Relaxed point defects in CaIMgAs (R-3m)

Each is one defect in a periodic cell, named by the atoms that it adds and removes. Nearby atoms may have rearranged, and its site needn't be the most stable one. Unless it was free, the lattice is the bulk crystal's, which may come from another functional.

Li in place of one Mg atom (As14Ca14I14LiMg13, charge +1), relaxed in r2SCAN+rVV10:
56
Lattice="-10.9047 -3.7775 0 -8.7238 7.555 0 -2.1809 -1.2592 -14.1982" pbc="T T T"
Mg -15.237 3.879 -13.402
Mg -10.921 3.875 -13.421
Mg -10.872 -3.758 -13.266
Mg -8.788 0.038 -13.251
Mg -13.079 0.06 -13.265
Mg -17.437 0.071 -13.241
As -13.076 5.481 -13.073
Mg -4.367 0.485 -12.915
As -8.705 -2.471 -12.451
As -19.636 1.308 -12.462
As -15.229 1.359 -12.425
As -10.944 1.379 -12.445
As -12.979 -2.372 -12.342
As -6.651 1.41 -12.327
Ca -6.62 -1.131 -10.716
Ca -17.433 2.604 -10.675
Ca -10.818 6.432 -10.721
Ca -10.854 -1.194 -10.613
Ca -13.073 2.355 -10.56
Ca -8.777 2.642 -10.636
Ca -15.29 -1.071 -10.486
I -4.362 0.029 -8.919
I -15.197 3.893 -8.942
I -11.003 3.929 -8.913
I -10.868 -3.726 -8.807
I -17.502 0.127 -8.765
I -8.713 0.096 -8.804
I -13.03 -0.029 -8.691
I -13.103 2.596 -5.498
I -6.567 -1.291 -5.393
I -17.438 2.443 -5.38
I -8.722 2.417 -5.407
I -4.27 2.369 -5.27
I -10.906 6.28 -5.341
I -10.974 -1.393 -5.246
Ca -13.087 0.196 -3.668
Ca -15.292 3.735 -3.579
Ca -10.886 3.702 -3.618
Ca -6.518 3.668 -3.563
Ca -4.404 -0.169 -3.466
Ca -8.74 -0.077 -3.54
Ca -19.594 3.605 -3.471
As -13.165 4.912 -1.852
As -8.641 4.904 -1.869
As -8.749 -2.581 -1.76
As -15.21 1.134 -1.756
As -10.938 1.161 -1.769
As -6.542 1.193 -1.749
Li -10.895 5.805 -1.267
As -2.196 0.755 -1.139
Mg -6.56 -1.314 -0.975
Mg -17.407 2.442 -0.989
Mg -13.09 2.486 -0.961
Mg -8.723 2.474 -0.988
Mg -10.913 -1.361 -0.861
Mg -4.374 2.415 -0.844

Li in place of one Mg atom (As32Ca32I32LiMg31, charge -1), relaxed in r2SCAN+rVV10:
128
Lattice="8.7238 -5.0367 -14.1982 0 10.0734 -14.1982 8.7238 5.0367 14.1982" pbc="T T T"
Ca 8.724 5.037 -24.852
I 8.724 2.517 -23.036
I 6.541 6.297 -23.036
I 10.906 6.296 -23.035
I 8.72 5.033 -19.568
Ca 8.722 2.572 -17.675
Ca 6.587 6.266 -17.676
Ca 10.853 6.268 -17.676
As 6.537 3.774 -15.965
As 10.908 3.774 -15.965
As 4.361 7.552 -15.95
As 8.72 7.558 -15.966
As 13.081 7.553 -15.95
As 8.724 0.001 -15.95
Mg 8.723 -2.512 -15.138
Mg 6.534 1.287 -15.145
Mg 10.915 1.286 -15.144
Mg 4.38 5.013 -15.145
Li 8.729 5.036 -15.134
Mg 13.065 5.015 -15.145
Mg 2.185 8.809 -15.138
Mg 6.569 8.806 -15.145
Mg 10.873 8.808 -15.145
Mg 15.258 8.81 -15.138
Mg 6.61 3.816 -13.295
Mg 10.838 3.816 -13.294
Mg 8.722 7.476 -13.295
Mg 8.725 0.014 -13.248
Mg 4.372 7.547 -13.249
Mg 13.072 7.548 -13.249
As 8.725 -2.517 -12.429
As 6.548 1.271 -12.427
As 10.903 1.271 -12.427
As 4.374 5.032 -12.428
As 8.724 5.036 -12.351
As 13.073 5.034 -12.427
As 2.181 8.813 -12.429
As 6.55 8.804 -12.428
As 10.894 8.806 -12.428
As 15.264 8.814 -12.429
Ca 6.55 -1.25 -10.66
Ca 10.902 -1.25 -10.659
Ca 4.384 2.529 -10.671
Ca 13.068 2.531 -10.67
Ca 2.192 6.294 -10.659
Ca 15.255 6.297 -10.659
Ca 4.368 10.063 -10.659
Ca 8.723 10.051 -10.671
Ca 13.079 10.065 -10.659
Ca 8.727 2.55 -10.641
Ca 6.571 6.278 -10.642
Ca 10.877 6.282 -10.642
I 4.362 0.001 -8.84
I 8.726 -0.001 -8.833
I 13.088 0.005 -8.839
I 2.186 3.773 -8.84
I 6.528 3.764 -8.804
I 10.926 3.771 -8.803
I 15.267 3.777 -8.839
I 4.362 7.554 -8.833
I 8.722 7.576 -8.804
I 13.085 7.556 -8.833
I 6.545 11.332 -8.84
I 10.901 11.332 -8.84
I 6.536 -1.28 -5.345
I 10.906 -1.279 -5.345
I 4.352 2.511 -5.347
I 8.723 2.503 -5.342
I 13.092 2.515 -5.346
I 2.16 6.301 -5.345
I 6.529 6.301 -5.341
I 10.913 6.301 -5.341
I 15.284 6.302 -5.345
I 4.342 10.085 -5.345
I 8.719 10.082 -5.347
I 13.097 10.085 -5.345
Ca 4.37 -0.014 -3.528
Ca 8.721 -0.035 -3.519
Ca 13.072 -0.012 -3.528
Ca 2.176 3.792 -3.528
Ca 6.538 3.774 -3.532
Ca 10.906 3.775 -3.531
Ca 15.27 3.792 -3.528
Ca 4.331 7.57 -3.519
Ca 8.721 7.557 -3.532
Ca 13.112 7.57 -3.519
Ca 6.523 11.328 -3.528
Ca 10.917 11.326 -3.528
As 2.179 1.257 -1.758
As 6.536 1.263 -1.758
As 10.907 1.264 -1.758
As 15.265 1.259 -1.758
As 4.364 5.028 -1.757
As 8.722 5.035 -1.758
As 13.083 5.03 -1.758
As 6.547 8.814 -1.758
As 10.895 8.814 -1.758
As 8.721 12.591 -1.758
Mg 4.363 2.518 -0.941
Mg 8.722 2.514 -0.945
Mg 13.083 2.519 -0.942
Mg 6.54 6.296 -0.944
Mg 10.906 6.296 -0.945
Mg 8.722 10.07 -0.942
Mg 6.542 1.246 0.95
Mg 10.904 1.248 0.949
Mg 8.724 5.036 0.95
Mg 13.097 5.042 0.95
Mg 6.532 8.82 0.95
Mg 10.913 8.819 0.95
Mg 2.179 1.257 0.951
Mg 15.268 1.259 0.951
Mg 4.353 5.041 0.951
Mg 8.722 12.593 0.951
As 4.362 2.517 1.771
As 8.723 2.517 1.768
As 13.086 2.518 1.77
As 6.543 6.296 1.769
As 10.906 6.296 1.768
As 8.723 10.074 1.771
Ca 6.542 3.776 3.539
Ca 10.908 3.776 3.539
Ca 8.725 7.557 3.539
I 8.724 5.037 5.361
I 6.541 3.778 8.847
I 10.9 3.776 8.847
I 8.723 7.552 8.847
Ca 8.721 5.035 10.672
